Relaxed structures from a DFT study of these cases:
- an O vacancy with added 2 F near the interface of Al2O3 on GaN(0001)
- an O vacancy near the interface of Al2O3 on GaN(0001)

They can include metastable forms and reference structures, such as a clean host or a free molecule. Learned potentials proposed many of the starting structures, and made any amorphous part.

A periodic cell (Al52F2Ga75H4N75O78), relaxed in r2SCAN:
286
Lattice="11.4785 0 0 -0.4415 11.47 0 -0.3313 -0.3754 23.6772" pbc="T T T"
N 7.863 5.511 0.039
N 0.794 10.104 0.035
N 8.742 2.472 0.11
N 2.527 4.019 0.094
N 10.956 4.803 0.126
N 6.543 0.186 0.23
N 0.34 1.702 0.189
N 4.752 6.278 0.164
N 1.689 7.076 0.249
N 6.965 8.566 0.15
N 3.908 9.381 0.191
N 10.047 7.846 0.288
N 9.155 10.9 0.285
Ga 5.164 1.498 0.676
Ga 2.162 2.207 0.709
Ga 7.358 3.751 0.676
Ga 2.547 10.641 0.746
Ga 10.478 3.023 0.766
Ga 4.318 4.484 0.755
Ga 1.226 5.259 0.807
Ga 9.578 6.018 0.804
Ga 6.557 6.763 0.772
Ga 3.487 7.586 0.817
Ga 0.346 8.371 0.829
Ga 5.674 9.841 0.826
Ga 10.968 11.351 0.794
Ga 8.304 0.747 0.851
Ga 8.687 9.094 0.885
N 5.196 1.455 2.664
N 2.124 2.214 2.676
N 10.514 2.984 2.717
N 7.405 3.741 2.674
N 4.319 4.503 2.716
N 1.239 5.277 2.747
N 6.539 6.798 2.731
N 2.551 10.635 2.709
N 10.965 11.387 2.735
N 8.299 0.704 2.776
N 9.622 6.026 2.752
N 3.448 7.574 2.754
N 0.365 8.342 2.765
N 8.733 9.101 2.806
N 5.659 9.866 2.762
Ga 3.444 0.948 3.344
Ga 5.651 3.228 3.336
Ga 6.518 0.197 3.365
Ga 0.366 1.709 3.357
Ga 8.739 2.498 3.367
Ga 2.561 3.989 3.363
Ga 10.953 4.761 3.386
Ga 7.85 5.51 3.361
Ga 4.773 6.285 3.362
Ga 1.685 7.057 3.396
Ga 10.07 7.814 3.387
Ga 6.967 8.578 3.403
Ga 3.879 9.367 3.371
Ga 0.806 10.124 3.399
Ga 9.192 10.895 3.392
N 6.534 0.189 5.313
N 3.442 0.945 5.303
N 0.369 1.7 5.313
N 8.76 2.479 5.321
N 5.66 3.233 5.296
N 2.56 3.991 5.321
N 10.962 4.757 5.338
N 7.865 5.523 5.312
N 4.775 6.297 5.316
N 1.682 7.051 5.345
N 10.081 7.814 5.334
N 6.984 8.591 5.344
N 3.881 9.362 5.323
N 0.802 10.114 5.342
N 9.207 10.886 5.338
Ga 8.31 0.686 5.946
Ga 4.333 4.507 5.936
Ga 5.652 9.874 5.949
Ga -0.066 -0.075 5.99
Ga 5.204 1.456 5.95
Ga 2.124 2.211 5.976
Ga 10.532 2.969 5.972
Ga 7.424 3.744 5.952
Ga 1.245 5.265 5.989
Ga 9.629 6.031 5.962
Ga 6.547 6.8 5.953
Ga 3.451 7.573 5.96
Ga 0.36 8.331 5.983
Ga 8.765 9.097 5.967
Ga 2.562 10.638 5.973
N -0.044 -0.087 7.947
N 8.326 0.668 7.891
N 5.201 1.454 7.898
N 2.126 2.21 7.937
N 10.553 2.953 7.929
N 7.439 3.74 7.902
N 4.339 4.517 7.883
N 9.632 6.026 7.91
N 6.562 6.814 7.899
N 3.45 7.577 7.915
N 0.364 8.325 7.935
N 8.789 9.093 7.915
N 5.657 9.88 7.891
N 2.555 10.638 7.923
N 1.244 5.261 7.957
Ga 6.55 0.198 8.528
Ga 8.773 2.446 8.514
Ga 5.658 3.239 8.515
Ga 4.794 6.3 8.508
Ga 7.003 8.62 8.506
Ga 3.891 9.379 8.533
Ga 3.445 0.94 8.586
Ga 0.384 1.676 8.631
Ga 2.599 3.984 8.566
Ga 10.93 4.751 8.571
Ga 7.87 5.531 8.552
Ga 1.684 7.06 8.563
Ga 10.087 7.792 8.583
Ga 0.816 10.09 8.616
Ga 9.224 10.882 8.565
N 8.791 2.436 10.443
N 5.667 3.253 10.444
N 4.813 6.331 10.446
N 7.022 8.666 10.435
N 6.548 0.231 10.463
N 3.429 0.939 10.548
N 2.638 3.979 10.524
N 10.9 4.745 10.53
N 7.844 5.532 10.518
N 1.692 7.045 10.54
N 10.09 7.756 10.539
N 3.883 9.389 10.473
N 9.258 10.884 10.507
N 0.394 1.644 10.64
N 0.833 10.03 10.585
Ga 7.451 3.706 11.005
Ga 1.263 5.224 11.037
Ga 3.481 7.578 11.01
Ga 5.21 1.485 11.105
Ga 10.512 2.935 11.117
Ga 6.549 6.876 11.067
Ga 8.798 9.116 11.082
Ga 5.673 9.922 11.061
Ga 8.325 0.664 11.164
Ga 2.161 2.235 11.237
Ga 4.417 4.572 11.167
Ga 2.567 10.626 11.221
Ga 9.569 6.018 11.272
Ga 0.351 8.253 11.255
Ga -0.484 11.283 11.293
F 3.151 5.809 12.541
H 8.399 0.584 12.697
O 7.512 3.231 12.815
O 0.834 5.054 12.82
O 6.548 7.438 12.819
F 3.832 8.023 12.838
O 5.045 1.691 12.944
O 9.067 8.982 12.92
O 5.433 10.072 12.882
O 5.121 4.59 12.958
O 1.904 2.574 13.1
O 10.443 2.935 13.076
O 9.009 6.148 13.124
O -0.242 10.745 13.098
O 2.584 10.914 13.107
O 0.224 7.899 13.174
Al 5.887 3.123 13.581
Al 8.123 7.692 13.652
Al 0.465 3.621 13.803
Al 5.304 8.44 13.83
Al 8.848 2.846 13.892
Al 0.806 6.4 13.944
Al 4.253 11.023 13.867
Al 4.002 5.591 14.088
Al 10.562 9.233 14.062
Al 1.142 11.194 14.302
Al 2.742 2.541 14.681
O 8.649 1.328 14.804
O 2.349 6.235 14.828
O -0.34 5.287 14.881
Al 9.304 5.747 14.908
O 5.003 6.833 14.922
O 6.931 8.616 14.868
O 4.257 9.494 14.948
O 3.88 3.939 15.037
O 5.539 0.471 15.098
O 9.609 7.632 15.108
O 0.392 0.813 15.188
O 6.568 2.974 15.233
O 8.948 4.009 15.169
O 0.705 9.697 15.243
O 9.412 10.233 15.227
O 3.026 0.88 15.259
Al 10.129 0.475 15.414
O 1.227 3.204 15.421
O 7.479 5.928 15.612
Al 7.024 1.177 15.654
Al 7.926 9.631 15.973
Al 6.421 7.278 16.074
Al 7.432 4.223 16.279
Al 4.49 0.874 16.523
Al 2.324 6.533 16.56
Al 4.022 9.191 16.623
O 7.253 11.102 16.606
Al 0.561 1.97 16.672
Al -0.223 5.058 16.664
Al 4.308 4.077 16.771
O 2.519 8.266 16.843
O 10.3 1.384 16.906
Al 0.95 9.201 16.907
O 9.659 5.833 16.975
Al 9.595 7.624 17.031
O 0.683 6.453 17.061
O 7.932 8.259 17.096
O 3.807 2.45 17.241
O 6.141 1.471 17.262
O 5.257 8.026 17.294
O 5.905 4.589 17.376
O 10.747 8.933 17.433
O -0.126 3.532 17.542
O 3.207 5.305 17.476
O 3.947 10.775 17.461
O 8.465 3.815 17.77
Al 7.142 0.394 18.125
O 1.508 1.423 18.121
Al 9.562 2.485 18.054
O 1.546 9.907 18.495
Al 9.03 5.376 18.701
O 8.478 1.226 18.805
Al 3.273 2.355 18.944
O 9.688 7.256 19.009
Al 5.052 7.693 19.035
Al 10.251 9.318 19.124
Al 1.516 0.017 19.233
Al 5.879 4.665 19.222
O 2.106 3.708 19.332
O 5.886 10.803 19.263
O -0.643 11.039 19.323
Al 0.285 3.493 19.417
Al 2.911 5.352 19.402
O 3.734 8.831 19.415
O 8.663 10.144 19.352
Al 4.069 10.674 19.356
O 10.558 2.206 19.546
O 10.678 4.979 19.463
O 4.642 6.037 19.459
O 1.675 6.673 19.514
O 3.388 0.645 19.594
Al 9.849 0.517 19.696
O 4.783 3.296 19.66
O 7.525 5.222 19.715
Al 1.933 8.475 19.659
Al -0.199 6.689 19.804
O 6.478 8.103 19.917
Al 7.098 9.693 19.861
O 0.108 8.53 20.077
O 1.57 -0.242 21.148
O 6.722 2.104 21.341
O 0.534 3.651 21.323
O 3.038 5.143 21.316
O 3.963 10.646 21.32
O 9.308 0.637 21.427
O 5.8 4.782 21.529
O 2.033 8.689 21.476
O 3.399 2.308 21.565
Al 5.229 2.954 21.558
O 8.958 3.873 21.587
O 10.782 6.341 21.556
O 7.231 9.764 21.631
Al 3.161 0.483 21.686
Al 7.598 5.144 21.659
O 8.014 6.936 21.723
O 10.017 9.28 21.737
O 4.823 7.665 21.751
Al 0.467 9.617 21.766
Al 8.34 2.147 21.897
Al 2.229 3.659 21.89
Al 10.601 4.545 21.922
Al 6.622 8.079 21.887
Al 4.475 5.915 21.976
Al 3.66 9.028 22.015
Al 9.624 7.542 22.139
Al 8.75 10.486 22.147
H -0.008 1.305 22.845
H 6.247 -0.216 22.886
H 1.353 6.724 22.906
N 3.095 0.526 23.657
N 5.262 2.879 23.652

A periodic cell (Al52F2Ga75H4N75O78), relaxed in r2SCAN:
286
Lattice="11.4785 0 0 -0.4415 11.47 0 -0.3313 -0.3754 23.6772" pbc="T T T"
N 7.855 5.5 0.039
N 0.789 10.091 0.033
N 8.734 2.46 0.108
N 2.523 4.006 0.095
N 10.948 4.793 0.12
N 6.536 0.174 0.23
N 0.334 1.691 0.186
N 4.748 6.265 0.165
N 1.682 7.064 0.249
N 6.959 8.554 0.151
N 3.902 9.367 0.192
N 10.04 7.835 0.289
N 9.148 10.887 0.286
Ga 5.157 1.487 0.673
Ga 2.156 2.193 0.704
Ga 7.351 3.739 0.672
Ga 2.54 10.628 0.742
Ga 8.297 0.735 0.847
Ga 10.471 3.014 0.758
Ga 4.312 4.471 0.753
Ga 1.218 5.246 0.801
Ga 9.571 6.006 0.8
Ga 6.551 6.751 0.772
Ga 3.48 7.572 0.814
Ga 0.339 8.359 0.826
Ga 5.667 9.829 0.825
Ga 10.962 11.34 0.789
Ga 8.679 9.082 0.883
N 5.186 1.446 2.664
N 2.114 2.204 2.672
N 10.503 2.974 2.712
N 7.395 3.731 2.674
N 4.31 4.492 2.716
N 1.228 5.266 2.744
N 9.61 6.015 2.75
N 6.529 6.787 2.732
N 2.541 10.625 2.707
N 10.955 11.378 2.731
N 8.288 0.695 2.774
N 3.438 7.562 2.753
N 0.355 8.332 2.763
N 8.722 9.091 2.805
N 5.649 9.856 2.762
Ga 3.434 0.939 3.34
Ga 5.641 3.218 3.335
Ga 6.508 0.188 3.362
Ga 0.356 1.701 3.35
Ga 8.729 2.489 3.363
Ga 2.552 3.978 3.358
Ga 10.941 4.75 3.379
Ga 7.839 5.499 3.359
Ga 4.763 6.274 3.36
Ga 1.674 7.046 3.391
Ga 10.059 7.803 3.38
Ga 6.956 8.567 3.4
Ga 3.868 9.357 3.366
Ga 0.796 10.116 3.393
Ga 9.182 10.886 3.386
N 6.52 0.181 5.311
N 3.429 0.939 5.301
N 0.357 1.696 5.308
N 8.746 2.472 5.32
N 5.647 3.225 5.3
N 2.551 3.984 5.318
N 10.945 4.747 5.331
N 7.849 5.514 5.313
N 4.761 6.288 5.316
N 1.667 7.042 5.342
N 10.063 7.804 5.329
N 6.968 8.581 5.342
N 3.866 9.353 5.32
N 0.788 10.11 5.336
N 9.193 10.88 5.332
Ga 8.297 0.679 5.942
Ga 5.19 1.448 5.948
Ga 4.321 4.5 5.939
Ga 5.638 9.866 5.942
Ga -0.082 -0.077 5.981
Ga 2.111 2.205 5.974
Ga 10.518 2.961 5.969
Ga 7.412 3.734 5.954
Ga 1.229 5.252 5.977
Ga 9.613 6.02 5.956
Ga 6.531 6.79 5.954
Ga 3.437 7.564 5.953
Ga 0.342 8.325 5.969
Ga 8.749 9.091 5.957
Ga 2.548 10.633 5.965
N -0.063 -0.082 7.936
N 8.309 0.662 7.888
N 5.184 1.446 7.898
N 2.111 2.211 7.936
N 10.537 2.946 7.927
N 7.426 3.731 7.908
N 4.328 4.514 7.892
N 1.222 5.245 7.943
N 9.611 6.015 7.905
N 6.542 6.805 7.904
N 3.429 7.568 7.912
N 0.338 8.325 7.919
N 8.767 9.091 7.903
N 5.637 9.871 7.886
N 2.541 10.638 7.915
Ga 6.534 0.189 8.52
Ga 8.762 2.436 8.521
Ga 5.646 3.228 8.516
Ga 4.776 6.298 8.517
Ga 1.65 7.047 8.526
Ga 6.986 8.613 8.499
Ga 3.869 9.373 8.518
Ga 3.425 0.941 8.586
Ga 0.371 1.677 8.635
Ga 2.584 3.984 8.568
Ga 10.909 4.741 8.568
Ga 7.851 5.522 8.559
Ga 10.058 7.785 8.563
Ga 0.795 10.095 8.591
Ga 9.208 10.876 8.557
N 8.787 2.422 10.45
N 7.001 8.661 10.428
N 6.53 0.211 10.456
N 3.406 0.947 10.549
N 5.656 3.235 10.45
N 2.627 4 10.53
N 10.873 4.734 10.533
N 7.818 5.526 10.528
N 4.779 6.346 10.476
N 1.634 7.03 10.49
N 10.047 7.751 10.512
N 3.854 9.383 10.468
N 9.243 10.878 10.498
N 0.388 1.651 10.644
N 0.808 10.049 10.55
Ga 7.445 3.692 11.014
Ga 1.209 5.212 11.016
Ga 3.398 7.596 10.956
Ga 5.648 9.904 11.043
Ga 5.193 1.46 11.094
Ga 10.508 2.929 11.147
Ga 6.533 6.882 11.08
Ga 8.776 9.114 11.08
Ga 8.309 0.65 11.162
Ga 4.417 4.557 11.164
Ga 0.3 8.284 11.182
Ga 2.534 10.627 11.212
Ga -0.06 -0.175 11.285
Ga 2.146 2.257 11.267
Ga 9.554 6.017 11.282
F 3.288 5.906 12.624
H 8.359 0.519 12.693
O 7.523 3.158 12.807
O 0.932 5.298 12.841
O 6.538 7.482 12.828
F 2.8 8.103 12.812
O 9.061 8.969 12.912
O 5.295 9.999 12.852
O 5.068 1.579 12.954
O 5.135 4.507 12.961
O 1.931 2.717 13.1
O 10.493 3.034 13.078
O 8.983 6.124 13.112
O 0.238 8.004 13.083
O -0.276 10.785 13.095
O 2.54 10.953 13.077
Al 1.561 6.857 13.478
Al 5.911 3.034 13.583
Al 8.149 7.669 13.674
Al 8.894 2.846 13.878
Al 0.475 3.88 13.883
Al 5.4 8.517 13.923
Al 4.201 11.113 13.861
Al 10.578 9.214 14.028
Al 4.137 5.539 14.161
Al 1.132 11.171 14.275
Al 2.749 2.554 14.675
O 8.707 1.316 14.779
O -0.399 5.081 14.927
Al 9.364 5.701 14.883
O 2.488 6.256 14.859
O 5.066 6.896 14.87
O 6.973 8.663 14.89
O 4.211 9.482 14.93
O 5.635 0.385 15.11
O 3.927 3.931 15.073
O 8.849 4 15.146
O 9.601 7.604 15.09
O 0.465 0.794 15.221
O 3.15 0.883 15.185
O 6.546 2.924 15.243
O 0.736 9.666 15.215
O 9.464 10.226 15.219
Al 10.188 0.472 15.402
O 1.29 3.203 15.466
O 7.464 5.934 15.637
Al 7.086 1.157 15.659
Al 7.997 9.644 15.998
Al 6.479 7.31 16.115
Al 7.415 4.213 16.276
Al 4.553 0.858 16.512
Al 2.296 6.501 16.576
Al 4.006 9.175 16.618
O 7.333 11.112 16.632
Al 0.593 1.983 16.684
Al -0.221 5.024 16.661
Al 4.305 4.041 16.813
O 10.329 1.383 16.895
O 2.511 8.239 16.854
Al 0.95 9.187 16.894
O 9.656 5.809 16.987
Al 9.617 7.589 17.017
O 0.667 6.42 17.091
O 7.955 8.254 17.101
O 6.174 1.449 17.264
O 3.824 2.407 17.254
O 5.26 8.021 17.291
O 5.902 4.563 17.391
O 10.748 8.92 17.415
O 3.2 5.28 17.493
O 3.956 10.761 17.454
O -0.121 3.516 17.577
O 8.468 3.79 17.769
Al 7.173 0.385 18.14
O 1.532 1.414 18.137
Al 9.589 2.475 18.056
O 1.547 9.893 18.484
Al 9.029 5.348 18.695
O 8.5 1.223 18.819
Al 3.255 2.321 18.942
O 9.7 7.253 19.008
Al 5.049 7.679 19.034
Al 10.249 9.292 19.113
Al 1.517 -0.005 19.234
Al 5.878 4.648 19.234
O 5.896 10.79 19.261
O -0.641 11.017 19.312
Al 0.286 3.482 19.436
O 2.107 3.689 19.351
Al 2.911 5.334 19.41
O 3.735 8.82 19.411
O 8.665 10.128 19.355
Al 4.079 10.66 19.352
O 10.663 4.96 19.497
O 4.642 6.024 19.464
O 1.678 6.658 19.525
O 3.395 0.619 19.607
O 10.578 2.182 19.561
Al 9.863 0.502 19.705
O 4.775 3.281 19.664
O 7.525 5.209 19.716
Al 1.933 8.462 19.654
Al -0.197 6.675 19.803
O 6.477 8.088 19.915
Al 7.101 9.675 19.863
O 0.111 8.522 20.075
O 1.568 -0.259 21.147
O 6.716 2.085 21.341
O 0.533 3.639 21.336
O 3.039 5.129 21.323
O 3.972 10.628 21.326
O 9.31 0.622 21.433
O 5.8 4.766 21.526
O 2.034 8.676 21.474
O 3.396 2.29 21.57
Al 5.222 2.937 21.552
O 8.951 3.858 21.589
O 10.788 6.339 21.562
O 7.229 9.747 21.633
Al 3.163 0.464 21.68
Al 7.597 5.131 21.656
O 8.012 6.923 21.724
O 10.015 9.266 21.74
O 4.822 7.651 21.752
Al 0.464 9.6 21.76
Al 8.335 2.132 21.894
Al 2.229 3.643 21.889
Al 10.595 4.54 21.909
Al 6.619 8.065 21.888
Al 4.475 5.901 21.975
Al 3.659 9.013 22.015
Al 9.622 7.531 22.139
Al 8.748 10.471 22.147
H -0.014 1.295 22.841
H 6.238 -0.23 22.886
H 1.346 6.712 22.905
N 3.09 0.512 23.655
N 5.256 2.867 23.652

A periodic cell (Al52F2Ga75H4N75O78), relaxed in HSE06:
286
Lattice="11.4785 0 0 -0.4415 11.47 0 -0.3313 -0.3754 23.6772" pbc="T T T"
N 7.86 5.502 0.041
N 0.791 10.094 0.036
N 8.74 2.461 0.114
N 2.524 4.008 0.089
N 10.955 4.792 0.125
N 6.54 0.176 0.234
N 0.338 1.692 0.194
N 4.748 6.27 0.164
N 6.961 8.558 0.151
N 3.904 9.371 0.187
N 1.685 7.067 0.253
N 10.045 7.836 0.285
N 9.153 10.89 0.28
Ga 5.161 1.488 0.675
Ga 2.159 2.197 0.708
Ga 7.355 3.742 0.674
Ga 2.544 10.632 0.742
Ga 8.302 0.735 0.85
Ga 10.477 3.014 0.767
Ga 4.313 4.476 0.751
Ga 1.224 5.25 0.804
Ga 9.577 6.009 0.8
Ga 6.554 6.754 0.77
Ga 3.483 7.578 0.816
Ga 0.342 8.361 0.828
Ga 5.669 9.831 0.826
Ga 10.964 11.342 0.794
Ga 8.685 9.085 0.88
N 5.193 1.447 2.664
N 2.122 2.205 2.675
N 10.511 2.976 2.718
N 7.403 3.732 2.673
N 4.315 4.495 2.713
N 1.236 5.268 2.745
N 9.619 6.018 2.749
N 6.536 6.789 2.729
N 2.548 10.626 2.706
N 10.962 11.378 2.735
N 8.297 0.695 2.776
N 3.445 7.566 2.753
N 0.362 8.333 2.764
N 8.731 9.092 2.801
N 5.655 9.857 2.761
Ga 3.441 0.939 3.342
Ga 5.648 3.22 3.332
Ga 6.516 0.188 3.363
Ga 0.363 1.7 3.355
Ga 8.736 2.489 3.364
Ga 2.558 3.98 3.36
Ga 10.951 4.753 3.383
Ga 7.848 5.502 3.357
Ga 4.77 6.276 3.359
Ga 1.682 7.048 3.394
Ga 10.067 7.805 3.383
Ga 6.965 8.569 3.4
Ga 3.876 9.359 3.37
Ga 0.804 10.115 3.397
Ga 9.19 10.885 3.39
N 6.532 0.181 5.31
N 3.44 0.936 5.301
N 0.367 1.691 5.311
N 8.757 2.471 5.319
N 5.657 3.224 5.293
N 2.558 3.983 5.318
N 10.96 4.749 5.335
N 7.863 5.516 5.309
N 4.772 6.289 5.313
N 1.68 7.042 5.343
N 10.078 7.806 5.331
N 6.982 8.583 5.341
N 3.878 9.354 5.322
N 0.8 10.106 5.34
N 9.205 10.877 5.336
Ga 8.308 0.678 5.942
Ga 5.202 1.447 5.947
Ga 7.422 3.736 5.946
Ga 4.33 4.499 5.932
Ga 6.544 6.792 5.949
Ga 5.65 9.866 5.945
Ga -0.069 -0.084 5.987
Ga 2.122 2.202 5.973
Ga 10.53 2.961 5.967
Ga 1.243 5.257 5.985
Ga 9.627 6.022 5.957
Ga 3.448 7.564 5.957
Ga 0.358 8.322 5.98
Ga 8.762 9.089 5.964
Ga 2.559 10.63 5.971
N -0.046 -0.095 7.944
N 8.324 0.66 7.888
N 5.199 1.446 7.894
N 2.124 2.202 7.934
N 10.552 2.946 7.924
N 7.437 3.734 7.896
N 4.336 4.509 7.878
N 9.63 6.019 7.906
N 6.559 6.806 7.894
N 3.447 7.569 7.913
N 0.362 8.317 7.931
N 8.787 9.085 7.912
N 5.655 9.872 7.887
N 2.553 10.631 7.92
N 1.242 5.253 7.953
Ga 6.547 0.19 8.524
Ga 8.77 2.441 8.506
Ga 5.656 3.232 8.508
Ga 7.869 5.524 8.545
Ga 4.792 6.291 8.503
Ga 7 8.612 8.502
Ga 3.889 9.371 8.528
Ga 3.443 0.933 8.583
Ga 0.382 1.669 8.626
Ga 2.597 3.977 8.563
Ga 10.929 4.743 8.567
Ga 1.681 7.051 8.558
Ga 10.085 7.784 8.578
Ga 0.814 10.082 8.613
Ga 9.222 10.873 8.56
N 8.789 2.433 10.432
N 5.665 3.248 10.435
N 4.812 6.322 10.442
N 7.02 8.66 10.43
N 6.545 0.222 10.458
N 3.426 0.933 10.545
N 2.635 3.973 10.52
N 10.899 4.738 10.525
N 7.843 5.526 10.511
N 1.691 7.036 10.536
N 10.089 7.749 10.534
N 3.88 9.381 10.468
N 9.257 10.875 10.503
N 0.39 1.637 10.635
N 0.833 10.021 10.582
Ga 7.448 3.7 10.996
Ga 1.26 5.216 11.037
Ga 3.48 7.57 10.999
Ga 8.325 0.662 11.147
Ga 5.209 1.48 11.101
Ga 10.508 2.928 11.112
Ga 6.55 6.87 11.062
Ga 8.797 9.107 11.078
Ga 5.669 9.914 11.057
Ga 2.158 2.229 11.232
Ga 4.416 4.563 11.161
Ga 2.567 10.62 11.218
Ga 9.566 6.011 11.266
Ga 0.349 8.242 11.252
Ga -0.484 11.274 11.286
F 3.141 5.8 12.549
H 8.406 0.602 12.687
O 7.512 3.234 12.807
O 0.825 5.043 12.819
O 6.561 7.429 12.813
F 3.846 8.006 12.825
O 5.049 1.7 12.93
O 9.075 8.971 12.915
O 5.43 10.052 12.879
O 5.107 4.578 12.957
O 1.899 2.566 13.096
O 10.437 2.929 13.071
O 9.013 6.141 13.12
O -0.236 10.735 13.092
O 2.585 10.899 13.11
O 0.225 7.886 13.172
Al 5.888 3.119 13.572
Al 8.133 7.682 13.651
Al 0.46 3.606 13.797
Al 5.312 8.417 13.825
Al 8.84 2.838 13.887
Al 0.802 6.386 13.945
Al 4.247 10.98 13.873
Al 3.996 5.576 14.09
Al 10.568 9.228 14.054
Al 1.137 11.183 14.305
Al 2.734 2.531 14.678
O 8.647 1.316 14.795
O 2.343 6.221 14.834
O -0.345 5.28 14.882
Al 9.298 5.738 14.907
O 5.007 6.818 14.913
O 6.935 8.599 14.862
O 4.264 9.466 14.949
O 3.873 3.925 15.043
O 5.526 0.457 15.084
O 9.597 7.62 15.107
O 0.388 0.798 15.188
O 6.571 2.959 15.222
O 8.942 4.001 15.163
O 0.7 9.686 15.243
O 9.415 10.224 15.217
O 3.016 0.874 15.262
Al 10.125 0.466 15.409
O 1.217 3.188 15.413
Al 7.017 1.16 15.635
O 7.475 5.915 15.62
Al 7.934 9.613 15.959
Al 6.421 7.267 16.067
Al 7.43 4.208 16.276
Al 4.485 0.859 16.516
Al 2.317 6.515 16.564
Al 4.019 9.169 16.624
O 7.254 11.085 16.583
Al 0.559 1.958 16.669
Al -0.23 5.047 16.663
Al 4.303 4.059 16.776
O 2.513 8.25 16.839
O 10.299 1.38 16.895
Al 0.942 9.181 16.904
O 9.653 5.82 16.974
Al 9.587 7.608 17.032
O 0.678 6.439 17.062
O 7.928 8.252 17.091
O 6.141 1.444 17.243
O 3.808 2.432 17.25
O 5.253 8.006 17.293
O 5.901 4.564 17.378
O 10.74 8.917 17.432
O -0.123 3.523 17.54
O 3.203 5.29 17.48
O 3.942 10.758 17.454
O 8.465 3.802 17.767
Al 9.559 2.47 18.047
Al 7.144 0.368 18.103
O 1.497 1.414 18.126
O 1.535 9.89 18.491
Al 9.029 5.357 18.7
O 8.477 1.201 18.786
Al 3.274 2.344 18.951
O 9.686 7.236 19.003
Al 5.047 7.683 19.035
Al 10.253 9.309 19.123
Al 1.512 0.003 19.23
Al 5.875 4.653 19.222
O 5.884 10.788 19.25
O 2.105 3.694 19.342
Al 4.064 10.66 19.348
O -0.648 11.028 19.325
Al 0.281 3.477 19.412
Al 2.909 5.339 19.404
O 3.727 8.82 19.409
O 8.664 10.128 19.363
O 10.547 2.195 19.54
O 10.675 4.964 19.461
O 4.64 6.026 19.458
O 1.671 6.662 19.513
O 3.383 0.629 19.588
Al 9.842 0.505 19.693
O 4.78 3.289 19.666
O 7.523 5.203 19.716
Al 1.925 8.464 19.657
Al -0.205 6.674 19.798
O 6.467 8.099 19.921
Al 7.094 9.684 19.864
O 0.101 8.515 20.077
O 1.569 -0.257 21.144
O 6.722 2.109 21.349
O 0.53 3.64 21.321
O 3.04 5.131 21.316
O 3.957 10.633 21.313
O 9.298 0.628 21.423
O 5.798 4.776 21.532
O 2.027 8.679 21.472
O 3.397 2.293 21.561
Al 5.226 2.95 21.563
O 8.955 3.864 21.593
O 10.773 6.328 21.55
O 7.228 9.752 21.632
Al 3.157 0.468 21.682
Al 7.596 5.132 21.66
O 8.008 6.925 21.723
O 10.017 9.268 21.74
O 4.817 7.655 21.752
Al 0.464 9.608 21.765
Al 8.336 2.14 21.904
Al 2.228 3.647 21.882
Al 10.598 4.535 21.919
Al 6.617 8.069 21.888
Al 4.473 5.905 21.976
Al 3.654 9.018 22.01
Al 9.619 7.53 22.136
Al 8.749 10.474 22.14
H 6.244 -0.229 22.893
H -0.012 1.297 22.852
H 1.349 6.716 22.912
N 3.093 0.517 23.656
N 5.258 2.87 23.656
